Relaxed structures from a DFT study of Mn on Ga's site in Ga2O3 (C2/m)

They can include metastable forms and reference structures, such as a clean host or a free molecule. Learned potentials proposed many of the starting structures, and made any amorphous part.

A periodic cell (Ga67MnO102, charge -1, net moment 5 μB), relaxed in HSE06:
170
Lattice="-3.3507 -4.5598 -11.2842 -1.3888 -12.1593 5.641 -10.8679 6.0797 -5.6454" pbc="T T T"
Ga -13.515 1.518 -15.266
O -13.06 -4.564 -13.5
O -13.067 -1.522 -13.495
O -13.058 1.52 -13.491
Ga -10.182 -3.046 -12.951
Ga -10.182 -0.005 -12.951
O -9.186 -4.561 -12.67
O -9.199 -1.527 -12.657
Ga -13.403 -6.085 -12.341
Ga -13.413 -3.044 -12.34
Ga -13.411 -0.001 -12.334
O -11.516 -6.084 -11.663
O -11.528 -3.038 -11.659
O -11.526 -0.007 -11.652
O -5.383 -4.557 -11.65
O -13.562 -7.603 -10.936
O -7.435 -6.075 -10.933
O -13.574 -4.559 -10.936
O -7.442 -3.045 -10.916
O -13.58 -1.52 -10.929
Ga -11.689 -10.65 -10.25
Ga -11.69 -4.552 -10.255
Ga -11.671 -7.602 -10.239
Ga -5.552 -6.078 -10.228
Ga -5.538 -3.033 -10.244
Ga -11.691 -1.516 -10.245
Ga -11.689 1.522 -10.241
O -9.787 -4.545 -9.953
O -9.758 -7.6 -9.894
O -3.634 -6.08 -9.917
O -9.781 -1.519 -9.917
O -9.787 1.511 -9.906
Ga -8.78 -9.144 -9.628
Ga -8.781 -6.055 -9.631
Ga -8.79 -3.039 -9.62
Ga -8.785 -0.001 -9.629
O -12.035 -12.169 -9.084
O -12.051 -9.136 -9.109
O -5.879 -7.598 -9.07
O -12.051 -6.065 -9.111
O -5.856 -4.545 -9.092
O -12.036 -3.033 -9.089
O -5.878 -1.519 -9.081
O -12.038 0.002 -9.085
O -12.023 3.046 -9.08
O -8.232 -9.273 -7.917
O -8.232 -5.928 -7.921
O -8.331 0.007 -7.852
O -8.336 -12.192 -7.841
O -8.335 -3.008 -7.849
Ga -5.435 -13.681 -7.305
Ga -5.444 -10.645 -7.307
Ga -11.608 -9.129 -7.326
Ga -5.436 -7.599 -7.282
Ga -11.607 -6.071 -7.328
Ga -5.442 -4.556 -7.309
Ga -11.57 -3.037 -7.314
Ga -5.432 -1.517 -7.306
Ga -11.574 0.003 -7.313
Ga -11.568 3.041 -7.306
O -10.697 -7.6 -7.063
O -4.443 -12.164 -7.023
O -10.597 -10.64 -7.027
O -4.445 -9.129 -7.028
O -4.443 -6.071 -7.027
O -10.595 -4.56 -7.033
O -4.443 -3.035 -7.019
O -10.587 -1.514 -7.023
O -10.584 1.519 -7.018
O -10.579 4.558 -7.018
Ga -8.672 -13.688 -6.677
Ga -8.665 -10.646 -6.689
Mn -8.667 -7.6 -6.748
Ga -8.664 -4.553 -6.694
Ga -2.543 -3.041 -6.681
Ga -8.671 -1.51 -6.689
Ga -8.67 1.522 -6.693
O -6.769 -13.693 -6.003
O -6.754 -10.679 -5.993
O -12.926 -9.136 -5.997
O -12.923 -6.062 -5.996
O -6.754 -4.521 -5.999
O -6.771 -1.504 -6.01
O -6.776 1.52 -6.006
O -6.67 -7.601 -5.915
O -8.83 -12.191 -5.277
O -2.709 -4.562 -5.278
O -8.827 -3.01 -5.287
O -2.697 -1.516 -5.276
O -8.832 0.005 -5.285
O -8.832 3.034 -5.282
O -8.807 -9.25 -5.23
O -8.807 -5.951 -5.233
Ga -6.929 -12.155 -4.598
Ga -6.945 -9.116 -4.598
Ga -13.054 -7.599 -4.604
Ga -6.946 -6.084 -4.6
Ga -6.933 -3.042 -4.606
Ga -6.938 -0.002 -4.603
Ga -6.946 3.036 -4.599
O -5.011 -15.197 -4.273
O -5.011 -12.17 -4.264
O -11.139 -7.601 -4.279
O -11.171 -4.554 -4.268
O -5.019 -3.026 -4.267
O -11.155 -1.525 -4.282
O -5.027 0.005 -4.267
O -11.157 1.519 -4.28
O -5.022 -9.13 -4.243
O -5.026 -6.07 -4.246
Ga -4.019 -13.683 -3.977
Ga -4.034 -10.645 -3.975
Ga -10.16 -9.136 -3.991
Ga -4.053 -7.599 -3.981
Ga -10.158 -6.068 -3.992
Ga -4.045 -4.553 -3.975
Ga -10.166 -3.044 -3.994
Ga -4.033 -1.511 -3.977
Ga -10.175 -0.003 -3.987
Ga -10.172 3.038 -3.984
O -7.248 -10.653 -3.424
O -7.305 -7.6 -3.419
O -7.25 -4.544 -3.43
O -7.276 -1.519 -3.445
O -7.286 1.515 -3.442
O -3.571 -13.68 -2.199
O -3.58 -10.641 -2.196
O -9.728 -9.123 -2.205
O -3.586 -7.597 -2.203
O -9.723 -6.079 -2.207
O -3.577 -4.552 -2.203
O -9.711 -3.043 -2.218
O -3.576 -1.517 -2.205
O -3.586 1.515 -2.199
Ga -6.814 -10.639 -1.655
Ga -6.825 -7.597 -1.659
Ga -6.813 -4.556 -1.661
Ga -6.822 -1.521 -1.671
O -5.83 -12.161 -1.36
O -5.836 -9.115 -1.358
O -5.832 -6.079 -1.37
O -11.963 -4.56 -1.378
O -5.83 -3.033 -1.362
Ga -10.057 -7.601 -1.059
Ga -10.049 -4.56 -1.055
Ga -3.926 -12.159 -1.037
Ga -3.927 -9.114 -1.043
Ga -3.923 -6.076 -1.047
Ga -3.92 -3.036 -1.042
Ga -3.922 -0.003 -1.042
O -2.042 -9.112 -0.364
O -8.173 -7.607 -0.368
O -2.04 -6.079 -0.367
O -8.162 -4.558 -0.373
O -2.034 -3.037 -0.357
O -4.096 -10.629 0.371
O -4.092 -7.596 0.37
O -10.221 -6.088 0.351
O -4.086 -4.558 0.352
Ga -2.206 -10.639 1.049
Ga -2.199 -7.604 1.041
Ga -2.206 -4.559 1.057
O -6.436 -6.095 1.34
O -6.426 -9.119 1.375
Ga -5.434 -10.633 1.669
Ga -5.435 -7.598 1.671
O -2.541 -12.164 2.206
O -2.546 -9.12 2.206
O -2.511 -6.091 2.195
Ga -2.083 -12.159 3.978

A periodic cell (Ga67MnO102, net moment 4 μB), relaxed in HSE06:
170
Lattice="-3.3507 -4.5598 -11.2842 -1.3888 -12.1593 5.641 -10.8679 6.0797 -5.6454" pbc="T T T"
Ga -13.523 1.516 -15.269
O -13.071 -4.559 -13.491
O -13.074 -1.52 -13.491
O -13.07 1.515 -13.493
Ga -10.179 -3.04 -12.943
Ga -10.18 0 -12.941
O -9.187 -4.559 -12.667
O -9.191 -1.52 -12.655
Ga -13.405 -6.081 -12.337
Ga -13.415 -3.039 -12.334
Ga -13.416 -0.003 -12.334
O -11.519 -6.078 -11.653
O -5.384 -4.559 -11.656
O -11.528 -3.034 -11.653
O -11.527 -0.001 -11.649
O -13.561 -7.6 -10.928
O -7.438 -6.073 -10.943
O -13.574 -4.558 -10.925
O -7.439 -3.042 -10.926
O -13.58 -1.519 -10.924
Ga -11.675 -10.635 -10.237
Ga -11.672 -7.593 -10.244
Ga -5.555 -6.079 -10.246
Ga -11.689 -4.551 -10.244
Ga -5.546 -3.041 -10.244
Ga -11.691 -1.517 -10.24
Ga -11.691 1.515 -10.238
O -9.76 -7.581 -9.911
O -3.642 -6.083 -9.917
O -9.783 -4.536 -9.942
O -9.781 -1.514 -9.915
O -9.791 1.506 -9.899
Ga -8.78 -9.102 -9.61
Ga -8.778 -6.046 -9.643
Ga -8.785 -3.028 -9.634
Ga -8.785 -0.003 -9.618
O -12.016 -12.154 -9.078
O -12.008 -9.111 -9.079
O -5.901 -7.601 -9.091
O -12.017 -6.075 -9.083
O -5.873 -4.557 -9.091
O -12.034 -3.034 -9.082
O -5.882 -1.529 -9.078
O -12.041 -0.001 -9.079
O -12.022 3.04 -9.084
O -8.27 -5.969 -7.907
O -8.319 -3 -7.862
O -8.329 -12.153 -7.835
O -8.346 -9.108 -7.818
O -8.325 0.012 -7.844
Ga -5.433 -13.682 -7.305
Ga -5.44 -10.644 -7.301
Ga -11.554 -9.117 -7.305
Ga -5.452 -7.603 -7.318
Ga -11.551 -6.068 -7.313
Ga -5.444 -4.563 -7.311
Ga -11.568 -3.031 -7.31
Ga -5.434 -1.526 -7.302
Ga -11.572 0.005 -7.308
Ga -11.566 3.042 -7.308
O -4.447 -12.162 -7.018
O -10.581 -10.641 -7.004
O -4.461 -9.118 -7.014
O -10.544 -7.592 -7.034
O -4.463 -6.087 -7.013
O -10.572 -4.546 -7.024
O -4.449 -3.047 -7.013
O -10.581 -1.511 -7.017
O -10.581 1.522 -7.012
O -10.574 4.56 -7.021
Ga -8.666 -13.682 -6.686
Mn -8.662 -7.587 -6.67
Ga -8.652 -4.53 -6.73
Ga -2.536 -3.042 -6.692
Ga -8.667 -1.504 -6.689
Ga -8.668 1.523 -6.677
Ga -8.673 -10.648 -6.649
O -6.772 -13.685 -6.006
O -6.772 -10.655 -5.997
O -12.9 -9.117 -6.014
O -6.818 -7.609 -6.033
O -12.893 -6.084 -6.017
O -6.777 -4.552 -6.002
O -6.776 -1.514 -6.005
O -6.775 1.52 -5.994
O -8.828 -12.184 -5.268
O -8.83 -6.095 -5.302
O -2.706 -4.559 -5.28
O -8.829 -3.036 -5.29
O -2.694 -1.522 -5.282
O -8.831 0.004 -5.277
O -8.828 3.041 -5.271
O -8.822 -9.235 -5.202
Ga -6.934 -12.173 -4.59
Ga -6.96 -9.15 -4.568
Ga -13.064 -7.605 -4.603
Ga -6.947 -6.073 -4.596
Ga -6.943 -3.036 -4.602
Ga -6.939 0.003 -4.592
Ga -6.938 3.042 -4.589
O -5.021 -15.2 -4.278
O -5.021 -12.166 -4.273
O -5.041 -9.12 -4.274
O -11.148 -7.614 -4.285
O -5.039 -6.081 -4.278
O -11.15 -4.567 -4.281
O -5.032 -3.038 -4.27
O -11.159 -1.524 -4.274
O -5.027 0.004 -4.269
O -11.163 1.517 -4.272
Ga -4.032 -13.683 -3.983
Ga -4.049 -10.639 -3.981
Ga -10.181 -9.144 -3.957
Ga -4.051 -7.602 -3.979
Ga -10.169 -6.091 -3.987
Ga -4.048 -4.56 -3.982
Ga -10.167 -3.044 -3.989
Ga -4.039 -1.519 -3.988
Ga -10.175 -0.003 -3.982
Ga -10.175 3.037 -3.982
O -7.255 -10.669 -3.413
O -7.28 -7.601 -3.444
O -7.291 -4.559 -3.441
O -7.285 -1.519 -3.441
O -7.283 1.522 -3.434
O -3.58 -13.684 -2.208
O -3.589 -10.64 -2.206
O -9.715 -9.12 -2.188
O -3.596 -7.6 -2.204
O -9.71 -6.083 -2.212
O -3.595 -4.562 -2.206
O -9.711 -3.041 -2.213
O -3.581 -1.521 -2.215
O -3.581 1.523 -2.207
Ga -6.828 -7.603 -1.664
Ga -6.826 -4.559 -1.666
Ga -6.826 -1.518 -1.667
Ga -6.815 -10.651 -1.641
O -5.828 -12.172 -1.359
O -5.839 -9.121 -1.368
O -5.843 -6.081 -1.375
O -11.959 -4.561 -1.382
O -5.84 -3.039 -1.378
Ga -3.917 -12.164 -1.051
Ga -10.049 -4.56 -1.053
Ga -3.928 -3.037 -1.052
Ga -3.923 0 -1.056
Ga -3.927 -9.121 -1.045
Ga -10.053 -7.597 -1.04
Ga -3.933 -6.08 -1.042
O -2.039 -9.119 -0.364
O -8.163 -7.597 -0.36
O -2.044 -6.079 -0.362
O -8.163 -4.559 -0.365
O -2.041 -3.041 -0.368
O -4.084 -10.642 0.362
O -4.092 -7.599 0.367
O -10.213 -6.079 0.361
O -4.095 -4.558 0.367
Ga -2.196 -10.64 1.043
Ga -2.204 -7.6 1.049
Ga -2.205 -4.562 1.042
O -6.414 -9.114 1.376
O -6.412 -6.067 1.382
Ga -5.427 -10.636 1.66
Ga -5.429 -7.591 1.673
O -2.531 -12.162 2.197
O -2.539 -9.123 2.204
O -2.548 -6.08 2.208
Ga -2.081 -12.159 3.974

A periodic cell (Ga67MnO102, charge +1, net moment 3 μB), relaxed in HSE06:
170
Lattice="-3.3507 -4.5598 -11.2842 -1.3888 -12.1593 5.641 -10.8679 6.0797 -5.6454" pbc="T T T"
Ga -13.525 1.52 -15.269
O -13.069 -4.557 -13.488
O -13.065 -1.519 -13.491
O -13.069 1.519 -13.494
Ga -10.171 -3.036 -12.947
Ga -10.168 0.002 -12.948
O -9.179 -1.516 -12.659
O -9.19 -4.559 -12.647
Ga -13.408 -6.075 -12.33
Ga -13.4 -3.037 -12.331
Ga -13.4 0 -12.335
O -11.508 0.005 -11.651
O -11.517 -6.077 -11.641
O -5.393 -4.564 -11.648
O -11.508 -3.041 -11.644
O -13.575 -7.597 -10.919
O -7.443 -6.086 -10.919
O -13.565 -4.559 -10.921
O -7.438 -3.039 -10.927
O -13.559 -1.519 -10.925
Ga -5.551 -6.081 -10.251
Ga -11.676 -10.634 -10.239
Ga -11.692 -7.597 -10.243
Ga -11.675 -4.561 -10.237
Ga -5.56 -3.047 -10.235
Ga -11.671 -1.522 -10.239
Ga -11.676 1.517 -10.243
O -9.778 -7.599 -9.915
O -3.644 -6.081 -9.911
O -9.756 -4.571 -9.88
O -9.759 -1.522 -9.912
O -9.754 1.525 -9.927
Ga -8.781 -9.102 -9.632
Ga -8.781 -6.097 -9.63
Ga -8.772 -3.041 -9.625
Ga -8.779 0 -9.619
O -12.01 -12.151 -9.082
O -12.007 -9.111 -9.072
O -5.909 -7.602 -9.094
O -12.008 -6.085 -9.07
O -5.915 -4.572 -9.076
O -12.01 -3.044 -9.079
O -5.903 -1.525 -9.079
O -12.008 -0.001 -9.083
O -12.016 3.036 -9.087
O -8.314 -12.148 -7.853
O -8.364 -9.03 -7.807
O -8.364 -6.167 -7.805
O -8.315 -3.05 -7.847
O -8.318 0.002 -7.847
Ga -5.438 -13.678 -7.306
Ga -5.435 -10.636 -7.308
Ga -11.555 -9.124 -7.303
Ga -5.431 -7.6 -7.335
Ga -11.556 -6.073 -7.301
Ga -5.437 -4.564 -7.306
Ga -11.559 -3.039 -7.305
Ga -5.441 -1.524 -7.303
Ga -11.558 0 -7.306
Ga -11.562 3.04 -7.31
O -4.455 -12.155 -7.01
O -10.559 -10.635 -7.016
O -4.455 -9.113 -7.008
O -10.519 -7.599 -7.004
O -4.456 -6.086 -7.008
O -10.561 -4.562 -7.012
O -4.457 -3.045 -7.012
O -10.569 -1.521 -7.014
O -10.57 1.522 -7.02
O -10.574 4.562 -7.023
Ga -8.659 -13.684 -6.7
Ga -8.665 -10.66 -6.684
Ga -8.667 -4.538 -6.679
Ga -2.539 -3.041 -6.694
Ga -8.661 -1.514 -6.69
Ga -8.662 1.523 -6.688
Mn -8.67 -7.599 -6.638
O -6.836 -7.598 -6.064
O -6.782 -13.672 -6.008
O -6.795 -10.607 -6.015
O -12.896 -9.111 -6.017
O -12.897 -6.09 -6.016
O -6.796 -4.591 -6.011
O -6.782 -1.529 -6.002
O -6.779 1.523 -6.005
O -8.827 -12.142 -5.282
O -8.84 -9.043 -5.312
O -8.842 -6.154 -5.31
O -2.695 -4.559 -5.282
O -8.829 -3.056 -5.275
O -2.705 -1.523 -5.283
O -8.827 0 -5.279
O -8.825 3.046 -5.283
Ga -6.947 -12.17 -4.592
Ga -6.924 -9.133 -4.585
Ga -13.084 -7.6 -4.599
Ga -6.924 -6.066 -4.584
Ga -6.945 -3.03 -4.587
Ga -6.944 0.005 -4.592
Ga -6.936 3.044 -4.596
O -5.041 -15.203 -4.271
O -5.041 -12.154 -4.275
O -5.027 -9.115 -4.286
O -11.169 -7.599 -4.285
O -5.025 -6.085 -4.284
O -11.148 -4.563 -4.284
O -5.037 -3.048 -4.273
O -11.159 -1.517 -4.27
O -5.032 -0.001 -4.274
O -11.158 1.522 -4.271
Ga -4.056 -13.679 -3.983
Ga -4.041 -10.641 -3.984
Ga -10.187 -9.108 -3.972
Ga -4.029 -7.601 -3.983
Ga -10.19 -6.087 -3.971
Ga -4.036 -4.561 -3.985
Ga -10.174 -3.036 -3.974
Ga -4.049 -1.523 -3.985
Ga -10.169 0.003 -3.98
Ga -10.167 3.041 -3.984
O -7.265 -7.599 -3.46
O -7.301 -10.635 -3.446
O -7.299 -4.565 -3.442
O -7.286 -1.517 -3.433
O -7.279 1.526 -3.437
O -3.595 -13.68 -2.21
O -3.586 -10.642 -2.211
O -9.702 -9.113 -2.211
O -3.583 -7.602 -2.209
O -9.706 -6.08 -2.21
O -3.589 -4.565 -2.208
O -9.716 -3.038 -2.201
O -3.591 -1.522 -2.209
O -3.582 1.519 -2.212
Ga -6.832 -10.641 -1.666
Ga -6.825 -7.601 -1.669
Ga -6.832 -4.56 -1.662
Ga -6.827 -1.518 -1.658
O -5.844 -12.16 -1.383
O -5.839 -9.122 -1.39
O -5.842 -6.08 -1.378
O -11.968 -4.559 -1.379
O -5.843 -3.042 -1.376
Ga -3.929 -12.161 -1.054
Ga -3.924 -9.124 -1.052
Ga -3.926 -6.084 -1.052
Ga -3.928 -3.043 -1.055
Ga -3.927 0 -1.054
Ga -10.053 -7.597 -1.041
Ga -10.059 -4.558 -1.045
O -2.034 -9.125 -0.365
O -8.16 -7.593 -0.366
O -2.036 -6.079 -0.364
O -8.169 -4.56 -0.36
O -2.039 -3.042 -0.371
O -4.087 -10.645 0.354
O -4.087 -7.601 0.354
O -10.217 -6.075 0.362
O -4.092 -4.559 0.364
Ga -2.202 -10.637 1.043
Ga -2.202 -7.597 1.045
Ga -2.197 -4.562 1.033
O -6.411 -9.117 1.366
O -6.405 -6.067 1.397
Ga -5.429 -10.642 1.653
Ga -5.423 -7.599 1.654
O -2.539 -12.157 2.2
O -2.539 -9.119 2.201
O -2.56 -6.072 2.206
Ga -2.088 -12.159 3.978

A periodic cell (Ga67MnO102, net moment 4 μB), relaxed in HSE06:
170
Lattice="-3.3507 -4.5598 -11.2842 -1.3888 -12.1593 5.641 -10.8679 6.0797 -5.6454" pbc="T T T"
Ga -13.521 1.515 -15.271
O -13.069 -4.559 -13.493
O -13.073 -1.521 -13.492
O -13.068 1.514 -13.494
Ga -10.178 -3.04 -12.944
Ga -10.179 -0.001 -12.943
O -9.186 -4.559 -12.669
O -9.19 -1.521 -12.656
Ga -13.403 -6.082 -12.338
Ga -13.413 -3.039 -12.335
Ga -13.414 -0.003 -12.335
O -11.517 -6.078 -11.655
O -5.383 -4.559 -11.658
O -11.526 -3.035 -11.654
O -11.526 -0.002 -11.65
O -13.559 -7.601 -10.929
O -7.436 -6.074 -10.945
O -13.573 -4.558 -10.926
O -7.437 -3.042 -10.927
O -13.578 -1.52 -10.926
Ga -11.673 -10.636 -10.239
Ga -11.67 -7.593 -10.246
Ga -5.553 -6.079 -10.248
Ga -11.688 -4.551 -10.246
Ga -5.544 -3.042 -10.246
Ga -11.69 -1.517 -10.242
Ga -11.689 1.514 -10.24
O -9.758 -7.581 -9.912
O -3.64 -6.084 -9.919
O -9.781 -4.537 -9.944
O -9.78 -1.514 -9.917
O -9.789 1.505 -9.901
Ga -8.778 -9.103 -9.611
Ga -8.776 -6.046 -9.645
Ga -8.783 -3.029 -9.635
Ga -8.784 -0.003 -9.619
O -12.015 -12.154 -9.08
O -12.007 -9.111 -9.081
O -5.9 -7.602 -9.092
O -12.016 -6.076 -9.085
O -5.872 -4.558 -9.092
O -12.033 -3.035 -9.083
O -5.881 -1.53 -9.079
O -12.04 -0.001 -9.08
O -12.02 3.039 -9.085
O -8.268 -5.97 -7.909
O -8.318 -3 -7.863
O -8.327 -12.154 -7.837
O -8.344 -9.108 -7.819
O -8.324 0.012 -7.845
Ga -5.439 -10.645 -7.302
Ga -11.552 -9.118 -7.306
Ga -5.45 -7.603 -7.319
Ga -11.55 -6.069 -7.315
Ga -5.442 -4.564 -7.313
Ga -11.566 -3.031 -7.311
Ga -5.432 -1.527 -7.304
Ga -11.57 0.005 -7.309
Ga -11.564 3.041 -7.31
O -4.445 -12.162 -7.02
O -10.579 -10.641 -7.006
O -4.46 -9.118 -7.016
O -10.542 -7.592 -7.035
O -4.462 -6.088 -7.014
O -10.57 -4.547 -7.025
O -4.447 -3.048 -7.014
O -10.58 -1.512 -7.018
O -10.579 1.522 -7.014
O -10.573 4.559 -7.022
Ga -8.664 -13.682 -6.687
Mn -8.661 -7.587 -6.671
Ga -8.65 -4.531 -6.732
Ga -2.535 -3.043 -6.694
Ga -8.665 -1.505 -6.691
Ga -8.666 1.522 -6.679
Ga -8.672 -10.648 -6.65
O -6.771 -13.686 -6.008
O -6.77 -10.655 -5.999
O -12.898 -9.117 -6.015
O -6.816 -7.61 -6.034
O -12.891 -6.084 -6.018
O -6.775 -4.552 -6.004
O -6.774 -1.514 -6.006
O -6.773 1.519 -5.995
O -8.827 -12.184 -5.27
O -8.829 -6.096 -5.304
O -2.704 -4.559 -5.282
O -8.827 -3.037 -5.292
O -2.693 -1.522 -5.284
O -8.829 0.003 -5.279
O -8.826 3.041 -5.273
O -8.82 -9.236 -5.203
Ga -6.932 -12.173 -4.592
Ga -6.958 -9.151 -4.57
Ga -13.063 -7.605 -4.605
Ga -6.945 -6.074 -4.598
Ga -6.941 -3.036 -4.604
Ga -6.937 0.003 -4.594
Ga -6.937 3.042 -4.59
O -5.019 -15.201 -4.28
O -5.019 -12.167 -4.274
O -5.04 -9.12 -4.276
O -11.146 -7.615 -4.286
O -5.037 -6.082 -4.279
O -11.148 -4.568 -4.282
O -5.03 -3.038 -4.272
O -11.158 -1.524 -4.276
O -5.025 0.003 -4.27
O -11.161 1.517 -4.273
Ga -4.031 -13.684 -3.985
Ga -4.047 -10.639 -3.982
Ga -10.18 -9.145 -3.958
Ga -4.049 -7.602 -3.98
Ga -10.167 -6.091 -3.988
Ga -4.047 -4.561 -3.984
Ga -10.165 -3.044 -3.991
Ga -4.038 -1.519 -3.99
Ga -10.173 -0.003 -3.983
Ga -10.173 3.036 -3.983
O -7.253 -10.67 -3.415
O -7.279 -7.601 -3.445
O -7.29 -4.56 -3.443
O -7.284 -1.519 -3.442
O -7.281 1.522 -3.436
O -3.578 -13.685 -2.209
O -3.588 -10.64 -2.208
O -9.714 -9.12 -2.19
O -3.594 -7.6 -2.205
O -9.708 -6.084 -2.213
O -3.593 -4.563 -2.207
O -9.71 -3.042 -2.215
O -3.579 -1.521 -2.217
O -3.579 1.522 -2.208
Ga -6.826 -7.603 -1.665
Ga -6.825 -4.56 -1.668
Ga -6.824 -1.519 -1.668
Ga -6.813 -10.652 -1.642
O -5.827 -12.172 -1.361
O -5.837 -9.121 -1.37
O -5.841 -6.082 -1.376
O -11.958 -4.562 -1.383
O -5.839 -3.04 -1.379
Ga -3.916 -12.165 -1.052
Ga -10.048 -4.56 -1.054
Ga -3.926 -3.037 -1.054
Ga -3.921 -0.001 -1.058
Ga -3.925 -9.121 -1.046
Ga -10.051 -7.597 -1.042
Ga -3.931 -6.081 -1.044
O -2.037 -9.119 -0.365
O -8.162 -7.598 -0.362
O -2.042 -6.079 -0.363
O -8.161 -4.559 -0.366
O -2.039 -3.042 -0.369
O -4.082 -10.643 0.36
O -4.09 -7.6 0.366
O -10.212 -6.08 0.36
O -4.093 -4.558 0.366
Ga -2.195 -10.641 1.041
Ga -2.203 -7.601 1.047
Ga -2.204 -4.563 1.04
O -6.412 -9.114 1.374
O -6.41 -6.067 1.381
Ga -5.425 -10.636 1.659
Ga -5.427 -7.592 1.671
O -2.529 -12.163 2.196
O -2.537 -9.124 2.202
O -2.546 -6.08 2.206
Ga -2.08 -12.16 3.973
Ga -2.081 -9.123 3.978
